Relaxed surfaces of Ba2WO5 (Pnma)

Miller indices refer to the conventional cell with roughly a = 7.4 Å, b = 5.8 Å, c = 11.6 Å. A slab's termination, or an adsorbate's site, needn't be the most stable one. Unless it was free, the lattice is the bulk crystal's, which may come from another functional.

A (001) slab with H added as an adsorbate (8 Ba, 1 H, 20 O and 4 W atoms, net moment 0.3 μB), relaxed in r2SCAN with the first 22 atoms held:
33
Lattice="5.736 0 0 0 7.4218 0 0 0 26.5109" pbc="T T F"
Ba 4.302 7.056 6.844
O 1.434 7.339 6.924
O 0.083 5.045 7.797
O 2.785 5.045 7.797
O 4.302 1.905 8.058
Ba 1.434 2.5 8.156
W 1.434 6.138 8.376
O 2.882 7.385 9.165
O 5.723 7.385 9.165
W 4.302 1.346 9.869
Ba 4.302 5.031 10.11
O 1.434 5.369 10.172
O 2.916 2.425 10.401
O 5.688 2.425 10.401
O 4.302 0.24 11.384
Ba 1.434 0.158 11.601
Ba 1.434 3.869 12.41
O 4.302 3.95 12.627
O 2.916 6.136 13.61
O 5.688 6.136 13.61
O 1.434 1.658 13.839
Ba 4.302 1.32 13.901
W 4.302 4.974 14.098
O 2.921 3.753 14.931
O 5.683 3.752 14.93
W 1.434 2.402 15.653
Ba 1.435 6.167 15.838
O 0.059 1.277 16.201
O 2.81 1.277 16.201
O 4.303 5.822 16.155
H 4.305 6.778 16.317
O 1.433 3.559 17.113
Ba 4.302 3.253 17.237

A (001) slab with H added as an adsorbate (8 Ba, 1 H, 20 O and 4 W atoms, net moment 0.3 μB), relaxed in r2SCAN with the first 22 atoms held:
33
Lattice="5.736 0 0 0 7.4218 0 0 0 26.5109" pbc="T T F"
Ba 4.302 7.056 6.844
O 1.434 7.339 6.924
O 0.083 5.045 7.797
O 2.785 5.045 7.797
O 4.302 1.905 8.058
Ba 1.434 2.5 8.156
W 1.434 6.138 8.376
O 2.882 7.385 9.165
O 5.723 7.385 9.165
W 4.302 1.346 9.869
Ba 4.302 5.031 10.11
O 1.434 5.369 10.172
O 2.916 2.425 10.401
O 5.688 2.425 10.401
O 4.302 0.24 11.384
Ba 1.434 0.158 11.601
Ba 1.434 3.869 12.41
O 4.302 3.95 12.627
O 2.916 6.136 13.61
O 5.688 6.136 13.61
O 1.434 1.658 13.839
Ba 4.302 1.32 13.901
W 4.324 5.04 14.146
O 2.852 3.698 14.849
O 5.713 3.669 14.845
W 1.515 2.556 15.584
Ba 1.516 6.243 15.8
O 4.26 5.606 15.965
O 2.785 1.367 16.225
O 0.02 1.273 16.284
O 1.352 3.624 17.105
H 0.11 0.922 17.179
Ba 4.302 3.436 17.253

A (001) slab with H added as an adsorbate (8 Ba, 1 H, 20 O and 4 W atoms, net moment 1 μB), relaxed in HSE06+D4 with the first 22 atoms held:
33
Lattice="5.736 0 0 0 7.4218 0 0 0 26.5109" pbc="T T F"
Ba 4.302 7.056 6.844
O 1.434 7.339 6.924
O 0.083 5.045 7.797
O 2.785 5.045 7.797
O 4.302 1.905 8.058
Ba 1.434 2.5 8.156
W 1.434 6.138 8.376
O 2.882 7.385 9.165
O 5.723 7.385 9.165
W 4.302 1.346 9.869
Ba 4.302 5.031 10.11
O 1.434 5.369 10.172
O 2.916 2.425 10.401
O 5.688 2.425 10.401
O 4.302 0.24 11.384
Ba 1.434 0.158 11.601
Ba 1.434 3.869 12.41
O 4.302 3.95 12.627
O 2.916 6.136 13.61
O 5.688 6.136 13.61
O 1.434 1.658 13.839
Ba 4.302 1.32 13.901
W 4.303 5.001 14.1
O 0.007 3.722 14.904
O 2.863 3.723 14.904
W 1.435 2.411 15.634
Ba 1.434 6.159 15.758
O 0.07 1.312 16.178
O 2.799 1.311 16.178
O 4.302 5.884 16.155
H 4.315 6.836 16.322
Ba 4.303 3.35 17.117
O 1.434 3.553 17.107

A (001) slab with H added as an adsorbate (8 Ba, 1 H, 20 O and 4 W atoms, net moment 1 μB), relaxed in HSE06+D4 with the first 22 atoms held:
33
Lattice="5.736 0 0 0 7.4218 0 0 0 26.5109" pbc="T T F"
Ba 4.302 7.056 6.844
O 1.434 7.339 6.924
O 0.083 5.045 7.797
O 2.785 5.045 7.797
O 4.302 1.905 8.058
Ba 1.434 2.5 8.156
W 1.434 6.138 8.376
O 2.882 7.385 9.165
O 5.723 7.385 9.165
W 4.302 1.346 9.869
Ba 4.302 5.031 10.11
O 1.434 5.369 10.172
O 2.916 2.425 10.401
O 5.688 2.425 10.401
O 4.302 0.24 11.384
Ba 1.434 0.158 11.601
Ba 1.434 3.869 12.41
O 4.302 3.95 12.627
O 2.916 6.136 13.61
O 5.688 6.136 13.61
O 1.434 1.658 13.839
Ba 4.302 1.32 13.901
W 4.302 4.982 14.095
O 2.97 3.786 14.904
O 5.634 3.786 14.904
W 1.434 2.408 15.643
Ba 1.435 6.228 15.829
O 4.301 5.84 16.112
O 0.041 1.245 16.178
O 2.827 1.245 16.178
H 4.302 6.796 16.262
O 1.434 3.57 17.077
Ba 4.302 3.18 17.155

A (001) slab (8 Ba, 20 O and 4 W atoms), relaxed in HSE06+D4 with the first 22 atoms held:
32
Lattice="5.736 0 0 0 7.4218 0 0 0 26.5109" pbc="T T F"
Ba 4.302 7.056 6.844
O 1.434 7.339 6.924
O 0.083 5.045 7.797
O 2.785 5.045 7.797
O 4.302 1.905 8.058
Ba 1.434 2.5 8.156
W 1.434 6.138 8.376
O 2.882 7.385 9.165
O 5.723 7.385 9.165
W 4.302 1.346 9.869
Ba 4.302 5.031 10.11
O 1.434 5.369 10.172
O 2.916 2.425 10.401
O 5.688 2.425 10.401
O 4.302 0.24 11.384
Ba 1.434 0.158 11.601
Ba 1.434 3.869 12.41
O 4.302 3.95 12.627
O 2.916 6.136 13.61
O 5.688 6.136 13.61
O 1.434 1.658 13.839
Ba 4.302 1.32 13.901
W 4.302 5.059 14.125
O 2.882 3.673 14.819
O 5.722 3.673 14.819
W 1.434 2.434 15.614
Ba 1.434 6.208 15.826
O 4.302 5.601 15.927
O 0.088 1.351 16.192
O 2.78 1.351 16.192
O 1.434 3.64 17.044
Ba 4.302 3.346 17.122
